Relaxed structures from a DFT study of Rh(acac)(cod) adsorbed on Rh(111) precovered with 3.8 NH per nm²

They can include metastable forms and reference structures, such as a clean host or a free molecule. Learned potentials proposed many of the starting structures, and made any amorphous part.

A slab (C13H25N6O2Rh101), relaxed in rev-vdW-DF2 with the first 50 atoms held:
147
Lattice="13.4753 0 0 -6.7377 11.67 0 0 0 27.5" pbc="T T F"
Rh 0 1.556 6
Rh 2.695 1.556 6
Rh 5.39 1.556 6
Rh 8.085 1.556 6
Rh 10.78 1.556 6
Rh -1.347 3.89 6
Rh 1.348 3.89 6
Rh 4.043 3.89 6
Rh 6.738 3.89 6
Rh 9.433 3.89 6
Rh -2.695 6.224 6
Rh 0 6.224 6
Rh 2.695 6.224 6
Rh 5.39 6.224 6
Rh 8.085 6.224 6
Rh -4.043 8.558 6
Rh -1.347 8.558 6
Rh 1.348 8.558 6
Rh 4.043 8.558 6
Rh 6.738 8.558 6
Rh -5.39 10.892 6
Rh -2.695 10.892 6
Rh 0 10.892 6
Rh 2.695 10.892 6
Rh 5.39 10.892 6
Rh 1.348 0.778 8.2
Rh 4.043 0.778 8.2
Rh 6.738 0.778 8.2
Rh 9.433 0.778 8.2
Rh 12.128 0.778 8.2
Rh 0 3.112 8.2
Rh 2.695 3.112 8.2
Rh 5.39 3.112 8.2
Rh 8.085 3.112 8.2
Rh 10.78 3.112 8.2
Rh -1.347 5.446 8.2
Rh 1.348 5.446 8.2
Rh 4.043 5.446 8.2
Rh 6.738 5.446 8.2
Rh 9.433 5.446 8.2
Rh -2.695 7.78 8.2
Rh 0 7.78 8.2
Rh 2.695 7.78 8.2
Rh 5.39 7.78 8.2
Rh 8.085 7.78 8.2
Rh -4.043 10.114 8.2
Rh -1.347 10.114 8.2
Rh 1.348 10.114 8.2
Rh 4.043 10.114 8.2
Rh 6.738 10.114 8.2
Rh 1.345 2.33 10.328
Rh 9.437 2.334 10.34
Rh -2.689 4.669 10.333
Rh 2.689 4.657 10.348
Rh 5.393 4.668 10.345
Rh -2.691 9.334 10.345
Rh -1.354 11.664 10.339
Rh 0.001 0.002 10.364
Rh 8.083 0.003 10.368
Rh -1.351 2.346 10.389
Rh 4.03 2.312 10.378
Rh 6.742 2.329 10.37
Rh 0.001 4.682 10.396
Rh 8.107 4.662 10.386
Rh -4.034 6.999 10.376
Rh -1.34 7.001 10.393
Rh 1.336 7.012 10.364
Rh 4.019 6.998 10.395
Rh 6.732 7.004 10.372
Rh -5.385 9.336 10.359
Rh -0.006 9.338 10.402
Rh 2.677 9.335 10.366
Rh 5.365 9.324 10.383
Rh -4.04 11.654 10.42
Rh 4.042 11.668 10.368
Rh 4.091 3.888 12.507
Rh 6.714 3.915 12.519
Rh 2.722 6.142 12.535
Rh 8.043 6.248 12.531
Rh 2.707 10.889 12.492
Rh 2.684 1.549 12.597
Rh 10.821 1.511 12.619
Rh -0.035 1.575 12.626
Rh 5.385 1.609 12.602
Rh 8.078 1.569 12.579
Rh -1.337 3.909 12.588
Rh 1.347 3.888 12.584
Rh -2.701 6.226 12.578
Rh 5.394 6.233 12.56
Rh -4.052 8.516 12.602
Rh -1.34 8.533 12.589
Rh 4 8.518 12.597
Rh 6.731 8.538 12.606
Rh -5.423 10.866 12.601
Rh 0.025 10.917 12.59
Rh 5.365 10.901 12.624
Rh 0.084 6.26 12.665
Rh 1.343 8.628 12.705
Rh 9.398 3.902 12.759
Rh -2.732 10.909 12.771
N 5.482 0.09 13.833
N 9.431 2.202 13.838
N 1.343 2.334 13.813
N -2.614 4.74 13.836
N -2.712 9.213 13.841
N 6.699 10.095 13.835
O 2.162 5.804 14.531
C 0.948 6.475 14.635
C 1.032 7.944 14.726
O 3.492 8.38 14.681
H 1.345 2.37 14.84
C 2.192 8.796 14.752
H 5.521 0.128 14.859
H 9.428 2.154 14.865
H 4.5 3.817 14.931
H -2.567 4.745 14.863
H 7.478 5.912 14.876
H -2.72 9.15 14.867
H 6.695 10.108 14.862
H 2.805 10.851 15.039
H 0.132 8.41 15.141
H 6.24 7.883 15.21
H 6.776 3.797 15.344
Rh 4.005 6.442 15.306
H -0.089 4.747 15.421
H 1.076 10.548 15.398
C 2.088 10.127 15.463
C 4.799 4.506 15.74
C 0.043 5.813 15.66
H -0.942 6.302 15.681
C 6.955 5.896 15.855
C 5.971 7.041 15.86
C 6.291 4.512 16.036
H 2.793 4.417 16.46
H 2.358 9.974 16.526
H 7.741 6.058 16.619
C 3.782 4.847 16.66
H 0.501 5.9 16.665
C 5.073 7.277 16.927
H 4.669 8.291 17.037
H 6.462 4.126 17.057
C 3.977 5.328 18.081
C 5.064 6.409 18.176
H 6.054 5.946 18.309
H 3.017 5.746 18.427
H 4.202 4.475 18.752
H 4.892 7.036 19.065

A slab (C13H25N6O2Rh101), relaxed in rev-vdW-DF2 with the first 50 atoms held:
147
Lattice="13.4753 0 0 -6.7377 11.67 0 0 0 27.5" pbc="T T F"
Rh 0 1.556 6
Rh 2.695 1.556 6
Rh 5.39 1.556 6
Rh 8.085 1.556 6
Rh 10.78 1.556 6
Rh -1.347 3.89 6
Rh 1.348 3.89 6
Rh 4.043 3.89 6
Rh 6.738 3.89 6
Rh 9.433 3.89 6
Rh -2.695 6.224 6
Rh 0 6.224 6
Rh 2.695 6.224 6
Rh 5.39 6.224 6
Rh 8.085 6.224 6
Rh -4.043 8.558 6
Rh -1.347 8.558 6
Rh 1.348 8.558 6
Rh 4.043 8.558 6
Rh 6.738 8.558 6
Rh -5.39 10.892 6
Rh -2.695 10.892 6
Rh 0 10.892 6
Rh 2.695 10.892 6
Rh 5.39 10.892 6
Rh 1.348 0.778 8.2
Rh 4.043 0.778 8.2
Rh 6.738 0.778 8.2
Rh 9.433 0.778 8.2
Rh 12.128 0.778 8.2
Rh 0 3.112 8.2
Rh 2.695 3.112 8.2
Rh 5.39 3.112 8.2
Rh 8.085 3.112 8.2
Rh 10.78 3.112 8.2
Rh -1.347 5.446 8.2
Rh 1.348 5.446 8.2
Rh 4.043 5.446 8.2
Rh 6.738 5.446 8.2
Rh 9.433 5.446 8.2
Rh -2.695 7.78 8.2
Rh 0 7.78 8.2
Rh 2.695 7.78 8.2
Rh 5.39 7.78 8.2
Rh 8.085 7.78 8.2
Rh -4.043 10.114 8.2
Rh -1.347 10.114 8.2
Rh 1.348 10.114 8.2
Rh 4.043 10.114 8.2
Rh 6.738 10.114 8.2
Rh 12.122 2.333 10.326
Rh -0.004 4.653 10.346
Rh 8.089 4.677 10.348
Rh -4.046 11.664 10.331
Rh 13.465 0.002 10.385
Rh 1.346 2.315 10.382
Rh 4.046 2.318 10.364
Rh 6.741 2.339 10.361
Rh 9.431 2.347 10.385
Rh 2.698 4.666 10.351
Rh 5.398 4.671 10.356
Rh 10.769 4.674 10.399
Rh -4.034 7.005 10.377
Rh -1.356 7.014 10.37
Rh 1.321 7.001 10.394
Rh 4.031 7.005 10.364
Rh 6.746 7.003 10.368
Rh -5.385 9.343 10.366
Rh -2.696 9.333 10.412
Rh -0.019 9.339 10.401
Rh 2.669 9.322 10.388
Rh 5.395 9.332 10.364
Rh -1.356 11.662 10.367
Rh 1.351 11.667 10.36
Rh 4.041 11.668 10.368
Rh 1.412 3.88 12.51
Rh 4.068 3.863 12.519
Rh 0.042 6.124 12.53
Rh 5.314 6.221 12.512
Rh -0.014 1.541 12.596
Rh 8.127 1.518 12.601
Rh 2.705 1.596 12.616
Rh 5.403 1.601 12.617
Rh 10.741 1.566 12.614
Rh -1.349 3.878 12.579
Rh 6.703 3.932 12.613
Rh 9.405 3.89 12.578
Rh -2.58 6.225 12.646
Rh 2.701 6.234 12.562
Rh -4.04 8.53 12.59
Rh 1.293 8.522 12.6
Rh 4.054 8.518 12.605
Rh 6.758 8.541 12.621
Rh 5.411 10.835 12.605
Rh -5.433 10.924 12.613
Rh -2.723 10.884 12.611
Rh 0.012 10.919 12.584
Rh 2.72 10.873 12.626
Rh 8.093 6.224 12.737
Rh -1.362 8.634 12.721
N 2.675 0.024 13.813
N 6.743 0.813 13.822
N 12.12 2.322 13.803
N 4.05 10.072 13.837
N 8.074 4.577 13.861
N 8.093 7.849 13.883
O -0.529 5.721 14.514
C -1.751 6.38 14.613
C -1.68 7.847 14.713
O 0.777 8.303 14.69
H 2.647 0.054 14.84
H 6.73 0.85 14.847
H -1.345 2.361 14.83
C -0.524 8.697 14.805
H 1.873 3.747 14.894
H 8.064 4.51 14.886
H 4.797 5.902 14.863
H 8.05 7.913 14.908
H 4.038 10.091 14.864
H -2.582 8.299 15.141
H 3.526 7.853 15.221
H 4.145 3.769 15.329
Rh 1.319 6.365 15.286
H 10.701 4.636 15.383
H -1.581 10.481 15.476
H 0.215 10.582 15.516
C -2.652 5.7 15.631
C 2.15 4.439 15.709
H 9.831 6.173 15.655
C -0.651 9.929 15.676
C 4.276 5.87 15.844
C 3.269 6.996 15.856
C 3.64 4.474 16.016
H 0.141 4.301 16.411
C 1.119 4.75 16.623
H -2.196 5.785 16.637
H 5.06 6.043 16.609
H -0.645 9.604 16.733
C 2.361 7.201 16.922
H 3.809 4.088 17.037
H 1.938 8.206 17.041
C 1.294 5.222 18.049
C 2.36 6.32 18.163
H 3.358 5.874 18.297
H 0.324 5.62 18.39
H 1.528 4.367 18.715
H 2.172 6.934 19.057

A slab (C13H25N6O2Rh101), relaxed in rev-vdW-DF2 with the first 50 atoms held:
147
Lattice="13.4753 0 0 -6.7377 11.67 0 0 0 27.5" pbc="T T F"
Rh 0 1.556 6
Rh 2.695 1.556 6
Rh 5.39 1.556 6
Rh 8.085 1.556 6
Rh 10.78 1.556 6
Rh -1.347 3.89 6
Rh 1.348 3.89 6
Rh 4.043 3.89 6
Rh 6.738 3.89 6
Rh 9.433 3.89 6
Rh -2.695 6.224 6
Rh 0 6.224 6
Rh 2.695 6.224 6
Rh 5.39 6.224 6
Rh 8.085 6.224 6
Rh -4.043 8.558 6
Rh -1.347 8.558 6
Rh 1.348 8.558 6
Rh 4.043 8.558 6
Rh 6.738 8.558 6
Rh -5.39 10.892 6
Rh -2.695 10.892 6
Rh 0 10.892 6
Rh 2.695 10.892 6
Rh 5.39 10.892 6
Rh 1.348 0.778 8.2
Rh 4.043 0.778 8.2
Rh 6.738 0.778 8.2
Rh 9.433 0.778 8.2
Rh 12.128 0.778 8.2
Rh 0 3.112 8.2
Rh 2.695 3.112 8.2
Rh 5.39 3.112 8.2
Rh 8.085 3.112 8.2
Rh 10.78 3.112 8.2
Rh -1.347 5.446 8.2
Rh 1.348 5.446 8.2
Rh 4.043 5.446 8.2
Rh 6.738 5.446 8.2
Rh 9.433 5.446 8.2
Rh -2.695 7.78 8.2
Rh 0 7.78 8.2
Rh 2.695 7.78 8.2
Rh 5.39 7.78 8.2
Rh 8.085 7.78 8.2
Rh -4.043 10.114 8.2
Rh -1.347 10.114 8.2
Rh 1.348 10.114 8.2
Rh 4.043 10.114 8.2
Rh 6.738 10.114 8.2
Rh 5.386 0.008 10.349
Rh 9.443 2.334 10.342
Rh -0.004 4.673 10.34
Rh -1.358 6.999 10.345
Rh 2.692 9.335 10.326
Rh 8.081 9.327 10.332
Rh 8.088 -0.001 10.365
Rh -1.347 2.336 10.38
Rh 1.335 2.335 10.374
Rh 6.746 2.338 10.375
Rh 4.04 2.353 10.383
Rh -2.679 4.673 10.377
Rh 2.695 4.67 10.371
Rh 5.404 4.676 10.386
Rh 8.09 4.672 10.366
Rh 1.333 7.001 10.389
Rh 4.049 7.008 10.383
Rh 6.739 7.001 10.403
Rh 9.409 6.992 10.402
Rh -2.709 9.319 10.379
Rh -0.001 9.329 10.379
Rh 5.392 9.342 10.387
Rh -6.733 11.663 10.351
Rh -4.045 11.666 10.357
Rh 4.04 11.665 10.376
Rh 2.694 1.541 12.533
Rh 6.738 3.845 12.533
Rh 2.671 6.224 12.487
Rh -2.675 10.919 12.511
Rh -0.047 10.925 12.522
Rh 0.041 1.519 12.609
Rh 8.072 1.533 12.579
Rh 5.382 1.551 12.568
Rh -1.328 3.91 12.579
Rh 1.387 3.856 12.593
Rh 4.034 3.899 12.597
Rh 9.462 3.915 12.566
Rh -2.772 6.227 12.62
Rh -4.063 8.549 12.605
Rh -1.366 8.615 12.602
Rh 1.334 8.567 12.603
Rh 4.059 8.579 12.606
Rh 6.7 8.57 12.608
Rh -5.344 10.902 12.622
Rh 2.647 10.878 12.591
Rh 5.397 10.914 12.592
Rh 10.803 1.543 12.716
Rh 8.024 6.133 12.706
Rh 5.332 6.265 12.706
Rh 0.001 6.257 12.759
N 9.379 2.385 13.797
N 0.051 4.565 13.827
N -1.475 7.097 13.83
N 2.687 9.335 13.815
N 8.073 9.335 13.818
N 12.208 0.744 13.875
O 7.161 4.036 14.587
O 4.32 4.379 14.643
C 7.312 5.412 14.678
C 4.705 5.691 14.726
C 6.062 6.177 14.741
H 9.298 2.485 14.818
H -5.383 9.364 14.846
H 2.657 9.376 14.841
H 12.248 0.711 14.9
H 0.021 4.49 14.852
H -1.522 7.127 14.856
H -0.518 11.098 14.866
H 3.27 1.508 15.009
H 2.663 6.391 14.996
H 6.171 7.188 15.149
H 7.674 1.228 15.192
Rh 5.564 2.87 15.343
H 9.329 5.276 15.444
H -2.723 11.018 15.42
C 3.659 6.5 15.462
H 3.925 7.565 15.491
C 8.39 5.795 15.679
H 8.579 6.878 15.668
C 4.028 1.451 15.807
C 6.806 1.212 15.859
C -0.677 11.568 15.86
C 4.543 0.05 16.091
H 3.278 3.305 16.549
H 3.591 6.11 16.495
H -0.231 10.869 16.596
C 4.024 2.521 16.731
H 8.061 5.503 16.697
C 6.754 2.134 16.928
H 7.577 2.853 17.024
H -2.464 11.432 17.123
C 4.574 2.494 18.139
C 5.966 1.848 18.199
H 5.878 0.759 18.335
H 4.642 3.536 18.491
H 3.867 1.982 18.823
H 6.517 2.227 19.073

A slab (C13H25N6O2Rh101), relaxed in rev-vdW-DF2 with the first 50 atoms held:
147
Lattice="13.4753 0 0 -6.7377 11.67 0 0 0 27.5" pbc="T T F"
Rh 0 1.556 6
Rh 2.695 1.556 6
Rh 5.39 1.556 6
Rh 8.085 1.556 6
Rh 10.78 1.556 6
Rh -1.347 3.89 6
Rh 1.348 3.89 6
Rh 4.043 3.89 6
Rh 6.738 3.89 6
Rh 9.433 3.89 6
Rh -2.695 6.224 6
Rh 0 6.224 6
Rh 2.695 6.224 6
Rh 5.39 6.224 6
Rh 8.085 6.224 6
Rh -4.043 8.558 6
Rh -1.347 8.558 6
Rh 1.348 8.558 6
Rh 4.043 8.558 6
Rh 6.738 8.558 6
Rh -5.39 10.892 6
Rh -2.695 10.892 6
Rh 0 10.892 6
Rh 2.695 10.892 6
Rh 5.39 10.892 6
Rh 1.348 0.778 8.2
Rh 4.043 0.778 8.2
Rh 6.738 0.778 8.2
Rh 9.433 0.778 8.2
Rh 12.128 0.778 8.2
Rh 0 3.112 8.2
Rh 2.695 3.112 8.2
Rh 5.39 3.112 8.2
Rh 8.085 3.112 8.2
Rh 10.78 3.112 8.2
Rh -1.347 5.446 8.2
Rh 1.348 5.446 8.2
Rh 4.043 5.446 8.2
Rh 6.738 5.446 8.2
Rh 9.433 5.446 8.2
Rh -2.695 7.78 8.2
Rh 0 7.78 8.2
Rh 2.695 7.78 8.2
Rh 5.39 7.78 8.2
Rh 8.085 7.78 8.2
Rh -4.043 10.114 8.2
Rh -1.347 10.114 8.2
Rh 1.348 10.114 8.2
Rh 4.043 10.114 8.2
Rh 6.738 10.114 8.2
Rh 1.341 2.333 10.326
Rh 9.437 2.331 10.341
Rh 2.691 4.656 10.349
Rh 5.395 4.667 10.347
Rh -1.354 11.666 10.328
Rh 2.684 0.003 10.387
Rh 13.474 0 10.364
Rh -1.351 2.347 10.389
Rh 4.034 2.317 10.378
Rh 6.745 2.327 10.367
Rh -2.689 4.672 10.362
Rh -0.004 4.679 10.392
Rh 8.111 4.661 10.389
Rh -4.037 7 10.372
Rh -1.339 7.004 10.379
Rh 1.338 7.01 10.365
Rh 4.021 6.999 10.394
Rh 6.733 7.003 10.369
Rh -5.387 9.334 10.364
Rh -2.691 9.343 10.364
Rh -0.005 9.334 10.406
Rh 2.676 9.334 10.367
Rh 5.368 9.322 10.385
Rh 1.341 11.666 10.375
Rh 4.04 11.666 10.367
Rh 4.093 3.88 12.505
Rh 6.716 3.898 12.523
Rh 2.733 6.136 12.534
Rh 8.017 6.221 12.528
Rh 2.711 10.884 12.492
Rh 2.68 1.545 12.595
Rh 10.824 1.499 12.62
Rh -0.034 1.566 12.628
Rh 5.389 1.601 12.616
Rh 8.072 1.552 12.574
Rh -1.341 3.912 12.572
Rh 1.348 3.884 12.581
Rh 5.398 6.239 12.56
Rh -1.345 8.544 12.588
Rh 4.002 8.516 12.599
Rh 6.748 8.531 12.602
Rh -4.026 8.559 12.622
Rh -5.375 10.846 12.605
Rh -2.734 10.926 12.614
Rh -0.003 10.896 12.595
Rh 5.379 10.896 12.628
Rh -2.7 6.245 12.717
Rh 0.121 6.236 12.662
Rh 1.336 8.625 12.7
Rh 9.404 3.888 12.754
N 5.385 0.023 13.807
N 9.421 2.183 13.832
N 1.345 2.332 13.809
N 6.724 10.093 13.828
N -2.611 4.657 13.869
N -2.688 7.864 13.88
O 2.196 5.801 14.535
C 0.972 6.456 14.633
C 1.033 7.927 14.72
O 3.486 8.39 14.683
C 2.182 8.793 14.749
H 5.361 0.056 14.833
H 1.364 2.363 14.836
H 9.417 2.135 14.859
H 4.596 3.857 14.91
H -2.573 4.604 14.896
H 7.5 6.026 14.863
H -2.729 7.92 14.905
H 6.723 10.112 14.854
H 2.772 10.855 15.037
H 0.125 8.383 15.13
H 6.218 7.964 15.23
H 6.871 3.89 15.334
Rh 4.027 6.464 15.311
H -0.037 4.713 15.419
H 1.045 10.534 15.392
C 2.061 10.123 15.46
C 4.874 4.545 15.728
C 0.076 5.78 15.657
H -0.919 6.249 15.679
C 6.99 5.99 15.85
C 5.975 7.109 15.87
C 6.365 4.589 16.026
H 2.87 4.393 16.442
H 2.33 9.973 16.523
C 3.847 4.848 16.649
H 7.781 6.169 16.606
H 0.531 5.877 16.662
C 5.072 7.308 16.941
H 6.545 4.205 17.046
H 4.642 8.309 17.062
C 4.029 5.317 18.075
C 5.085 6.427 18.182
H 6.088 5.991 18.311
H 3.059 5.703 18.427
H 4.28 4.463 18.735
H 4.895 7.039 19.076

A slab (C13H25N6O2Rh101), relaxed in rev-vdW-DF2 with the first 50 atoms held:
147
Lattice="13.4753 0 0 -6.7377 11.67 0 0 0 27.5" pbc="T T F"
Rh 0 1.556 6
Rh 2.695 1.556 6
Rh 5.39 1.556 6
Rh 8.085 1.556 6
Rh 10.78 1.556 6
Rh -1.347 3.89 6
Rh 1.348 3.89 6
Rh 4.043 3.89 6
Rh 6.738 3.89 6
Rh 9.433 3.89 6
Rh -2.695 6.224 6
Rh 0 6.224 6
Rh 2.695 6.224 6
Rh 5.39 6.224 6
Rh 8.085 6.224 6
Rh -4.043 8.558 6
Rh -1.347 8.558 6
Rh 1.348 8.558 6
Rh 4.043 8.558 6
Rh 6.738 8.558 6
Rh -5.39 10.892 6
Rh -2.695 10.892 6
Rh 0 10.892 6
Rh 2.695 10.892 6
Rh 5.39 10.892 6
Rh 1.348 0.778 8.2
Rh 4.043 0.778 8.2
Rh 6.738 0.778 8.2
Rh 9.433 0.778 8.2
Rh 12.128 0.778 8.2
Rh 0 3.112 8.2
Rh 2.695 3.112 8.2
Rh 5.39 3.112 8.2
Rh 8.085 3.112 8.2
Rh 10.78 3.112 8.2
Rh -1.347 5.446 8.2
Rh 1.348 5.446 8.2
Rh 4.043 5.446 8.2
Rh 6.738 5.446 8.2
Rh 9.433 5.446 8.2
Rh -2.695 7.78 8.2
Rh 0 7.78 8.2
Rh 2.695 7.78 8.2
Rh 5.39 7.78 8.2
Rh 8.085 7.78 8.2
Rh -4.043 10.114 8.2
Rh -1.347 10.114 8.2
Rh 1.348 10.114 8.2
Rh 4.043 10.114 8.2
Rh 6.738 10.114 8.2
Rh 9.431 2.334 10.336
Rh 5.39 4.67 10.329
Rh -0.002 9.337 10.337
Rh 5.391 9.335 10.333
Rh -4.045 11.668 10.33
Rh 10.774 0.001 10.38
Rh 1.344 2.323 10.365
Rh 4.05 2.331 10.382
Rh 6.737 2.338 10.37
Rh 12.118 2.341 10.371
Rh 0 4.667 10.352
Rh 2.703 4.674 10.366
Rh 8.078 4.666 10.378
Rh 10.776 4.664 10.368
Rh -4.041 7.001 10.356
Rh -1.346 7.007 10.368
Rh 1.337 7.006 10.37
Rh 4.044 7.002 10.374
Rh 6.732 7.001 10.384
Rh -5.391 9.34 10.38
Rh -2.696 9.343 10.376
Rh 2.691 9.341 10.379
Rh -6.738 11.669 10.372
Rh -1.351 11.668 10.37
Rh 1.352 11.667 10.376
Rh 5.424 1.537 12.526
Rh -0.049 1.582 12.534
Rh 1.396 3.861 12.535
Rh 2.644 6.247 12.532
Rh 8.13 6.237 12.534
Rh -4.031 8.515 12.526
Rh 2.693 10.892 12.503
Rh 8.04 1.541 12.627
Rh 2.686 1.603 12.625
Rh 10.816 1.553 12.621
Rh -1.312 3.887 12.622
Rh 3.996 3.874 12.637
Rh 6.725 3.899 12.603
Rh 9.39 3.897 12.617
Rh -2.702 6.228 12.638
Rh 0.018 6.192 12.619
Rh 5.378 6.216 12.602
Rh 1.366 8.526 12.624
Rh 4.005 8.526 12.618
Rh 6.779 8.537 12.613
Rh -1.377 8.591 12.619
Rh -5.394 10.9 12.607
Rh -2.706 10.895 12.609
Rh -0.011 10.937 12.63
Rh 5.397 10.926 12.618
N 2.692 0.027 13.798
N 9.427 2.313 13.801
N 5.369 4.66 13.815
N -1.342 5.443 13.84
N 0.016 9.35 13.805
N 5.386 9.322 13.768
H 2.598 0.024 14.83
H 9.406 2.326 14.829
H 5.377 4.662 14.843
H 8.06 6.895 14.842
H 5.403 9.345 14.803
H 0.004 9.352 14.832
H -1.343 5.457 14.867
H 3.348 11.2 15.212
H 1.78 2.407 15.275
H -3.201 7.305 15.291
H -3.433 9.604 15.646
C 8.256 6.885 15.937
H 0.376 3.142 16.092
H 6.17 7.592 16.096
H 12.032 1.766 16.156
C 1.135 2.354 16.171
H 8.224 5.817 16.233
C -3.826 7.489 16.185
C 12.605 0.848 16.281
C 0.528 0.983 16.285
C 3.63 11.378 16.27
O 1.379 0.021 16.388
C -3.88 8.988 16.438
C 5.129 11.329 16.389
H 9.963 0.686 16.566
C 7.144 7.665 16.598
O 5.62 10.149 16.555
Rh 7.62 9.723 16.757
H 3.176 10.584 16.877
H 1.777 2.541 17.046
H -3.323 6.988 17.03
C -3.992 9.563 17.721
H -3.622 10.588 17.84
C 7.15 8.051 17.956
H 6.182 8.284 18.415
H 8.734 6.735 18.592
C 8.27 7.678 18.917
C -4.149 8.796 19.017
H -3.176 8.385 19.348
H -4.458 9.515 19.792
H 7.847 7.484 19.914

A slab (C13H25N6O2Rh101), relaxed in rev-vdW-DF2 with the first 50 atoms held:
147
Lattice="13.4753 0 0 -6.7377 11.67 0 0 0 30" pbc="T T F"
Rh 0 1.556 6
Rh 2.695 1.556 6
Rh 5.39 1.556 6
Rh 8.085 1.556 6
Rh 10.78 1.556 6
Rh -1.347 3.89 6
Rh 1.348 3.89 6
Rh 4.043 3.89 6
Rh 6.738 3.89 6
Rh 9.433 3.89 6
Rh -2.695 6.224 6
Rh 0 6.224 6
Rh 2.695 6.224 6
Rh 5.39 6.224 6
Rh 8.085 6.224 6
Rh -4.043 8.558 6
Rh -1.347 8.558 6
Rh 1.348 8.558 6
Rh 4.043 8.558 6
Rh 6.738 8.558 6
Rh -5.39 10.892 6
Rh -2.695 10.892 6
Rh 0 10.892 6
Rh 2.695 10.892 6
Rh 5.39 10.892 6
Rh 1.348 0.778 8.2
Rh 4.043 0.778 8.2
Rh 6.738 0.778 8.2
Rh 9.433 0.778 8.2
Rh 12.128 0.778 8.2
Rh 0 3.112 8.2
Rh 2.695 3.112 8.2
Rh 5.39 3.112 8.2
Rh 8.085 3.112 8.2
Rh 10.78 3.112 8.2
Rh -1.347 5.446 8.2
Rh 1.348 5.446 8.2
Rh 4.043 5.446 8.2
Rh 6.738 5.446 8.2
Rh 9.433 5.446 8.2
Rh -2.695 7.78 8.2
Rh 0 7.78 8.2
Rh 2.695 7.78 8.2
Rh 5.39 7.78 8.2
Rh 8.085 7.78 8.2
Rh -4.043 10.114 8.2
Rh -1.347 10.114 8.2
Rh 1.348 10.114 8.2
Rh 4.043 10.114 8.2
Rh 6.738 10.114 8.2
Rh 2.693 -0.001 10.329
Rh 9.432 2.335 10.336
Rh 5.389 4.671 10.329
Rh -0.002 9.336 10.337
Rh 5.392 9.335 10.336
Rh 10.775 0 10.38
Rh 1.345 2.324 10.366
Rh 4.048 2.331 10.382
Rh 6.737 2.34 10.368
Rh 12.119 2.34 10.37
Rh 0.001 4.667 10.352
Rh 2.702 4.675 10.366
Rh 8.079 4.666 10.379
Rh 10.777 4.665 10.369
Rh -4.042 7.001 10.357
Rh -1.346 7.006 10.369
Rh 1.338 7.006 10.369
Rh 4.045 7.003 10.376
Rh 6.733 7.001 10.386
Rh -5.392 9.34 10.387
Rh -2.697 9.342 10.378
Rh 2.693 9.34 10.38
Rh -6.738 11.668 10.376
Rh -1.352 11.667 10.368
Rh 1.354 11.665 10.375
Rh 5.424 1.537 12.523
Rh -0.046 1.586 12.532
Rh 1.398 3.861 12.537
Rh 2.646 6.249 12.531
Rh 8.133 6.235 12.534
Rh -4.029 8.509 12.533
Rh 2.695 10.892 12.502
Rh 8.042 1.54 12.617
Rh 2.686 1.604 12.634
Rh 10.821 1.551 12.626
Rh -1.312 3.889 12.619
Rh 3.997 3.876 12.635
Rh 6.724 3.901 12.602
Rh 9.39 3.894 12.619
Rh -2.707 6.229 12.645
Rh 0.018 6.193 12.618
Rh 5.381 6.218 12.605
Rh 1.37 8.526 12.62
Rh 4.015 8.532 12.622
Rh 6.78 8.534 12.62
Rh -1.375 8.591 12.62
Rh -5.389 10.903 12.604
Rh -2.708 10.897 12.601
Rh -0.008 10.936 12.625
Rh 5.399 10.928 12.622
N 2.694 0.024 13.811
N 9.427 2.302 13.797
N 5.366 4.661 13.816
N -1.341 5.443 13.836
N 0.021 9.35 13.8
N 5.396 9.332 13.789
H 2.695 0.015 14.839
H 9.375 2.3 14.827
H 5.368 4.672 14.844
H 0.019 9.347 14.828
H 5.4 9.33 14.817
H -1.335 5.441 14.863
H 5.811 1.866 15.092
H 7.403 3.481 15.505
H 9.063 5.079 15.482
H 5.792 0.414 16.142
C 5.737 1.513 16.134
H 4.75 1.798 16.535
C 7.609 3.146 16.524
C 9.334 4.974 16.542
H 10.422 4.828 16.632
C 6.817 2.088 17.014
H 9.093 5.913 17.067
C 8.621 3.831 17.223
O 6.906 1.552 18.174
O 9.016 3.588 18.418
Rh 8.231 2.129 19.624
H 0.85 11.252 19.71
H 10.754 2.544 20.284
H 3.14 10.942 20.286
C 7.995 0.229 20.495
H 6.064 1.119 20.739
C 9.916 2.21 20.906
H 9.157 4.213 20.93
C 7.096 1.13 21.107
C 2.566 11.428 21.091
C 8.972 3.191 21.279
H 11.205 0.65 21.641
C 10.138 0.915 21.675
H 2.389 10.647 21.856
H 7.257 3.876 22.324
C 8.01 3.081 22.443
C 7.296 1.715 22.497
H 9.898 1.069 22.738
H 6.317 1.836 22.985
H 7.859 1.005 23.122
H 8.528 3.29 23.4
